Relaxed point defects in GaSi3Zn4Ir8 (P4/mmm)

Each is one defect in a periodic cell, named by the atoms that it adds and removes. Nearby atoms may have rearranged, and its site needn't be the most stable one. Unless it was free, the lattice is the bulk crystal's, which may come from another functional.

One interstitial H atom (Ga5HIr40Si15Zn20), relaxed in r2SCAN with the lattice free:
81
Lattice="0 0.0001 -25.3187 5.8254 -2.9128 25.3187 -2.9127 -5.8255 25.3187" pbc="T T T"
Zn 0.002 -0.003 -22.23
Si 0.005 -0.007 -19.102
Ir 1.466 -1.446 -14.043
Si 0.004 -0.007 -12.625
Ir 1.457 -1.464 -11.199
Zn 0.002 -2.916 -9.435
Zn 0.001 -0.005 -9.435
Ir 1.458 -1.461 -7.648
Si 0.001 -2.917 -6.253
Si 0.002 -0.004 -6.253
Ir -1.455 -4.373 -4.823
Ir 1.457 -1.461 -4.822
Zn 0.002 -2.917 -3.129
Zn 2.914 -2.917 -3.128
Zn 0.001 -0.005 -3.129
Ir -1.455 -4.373 -1.556
Ir 1.458 -1.461 -1.551
Ga 0.001 -2.918 -0.021
Ga 2.914 -2.917 -0.02
Ga 0.002 -0.004 -0.021
Ir -1.455 -4.373 1.507
Ir 1.458 -4.374 1.51
Ir 1.457 -1.461 1.51
Zn 0 -2.918 3.089
Zn 2.914 -2.917 3.089
Ir -1.455 -4.373 4.78
Ir 1.461 -4.374 4.781
Ir 1.457 -1.464 4.781
Si 0.004 -5.826 6.217
Si -0.002 -2.914 6.217
Si 2.914 -2.917 6.223
Ir -1.455 -4.373 7.621
Ir 1.444 -4.365 7.61
Ir 4.362 -4.388 7.61
Ir 1.466 -1.447 7.61
Zn 0.068 -5.916 9.452
H -1.455 -4.373 9.455
Zn 5.74 -2.984 9.452
Zn 0.088 -2.85 9.452
Zn 2.914 -2.917 9.453
Ir -1.455 -4.373 11.267
Ir 1.443 -4.365 11.275
Ir 4.362 -4.388 11.275
Si 0.004 -5.827 12.693
Si 2.911 -5.832 12.693
Si -0.001 -2.914 12.693
Si 2.914 -2.917 12.686
Ir -1.455 -4.374 14.124
Ir 1.461 -4.374 14.12
Ir 4.371 -4.371 14.12
Zn 0.002 -5.83 15.883
Zn 2.913 -5.829 15.883
Zn 2.914 -2.917 15.883
Ir 1.457 -7.287 17.67
Ir -1.455 -4.374 17.67
Ir 1.458 -4.373 17.67
Ir 4.37 -4.373 17.67
Si 0.001 -5.829 19.066
Si 2.914 -5.831 19.066
Si 2.914 -2.917 19.066
Ir 1.457 -7.286 20.496
Ir 1.458 -4.374 20.496
Ir 4.371 -4.373 20.496
Zn 0.002 -5.83 22.19
Zn 2.914 -5.829 22.19
Ir 1.457 -7.286 23.768
Ir 1.458 -4.374 23.768
Ir 4.371 -4.373 23.768
Ga 0.001 -5.829 25.298
Ga 2.915 -5.83 25.298
Ir 1.457 -7.286 26.829
Ir 4.371 -4.373 26.829
Zn 0 -5.829 28.408
Zn 2.915 -5.831 28.408
Ir 1.454 -7.285 30.099
Ir 4.371 -4.37 30.099
Si 2.911 -5.833 31.536
Ir 1.472 -7.294 32.929
Zn 2.847 -5.744 34.771
Ir 1.472 -7.294 36.594
Ir 1.455 -7.286 39.439
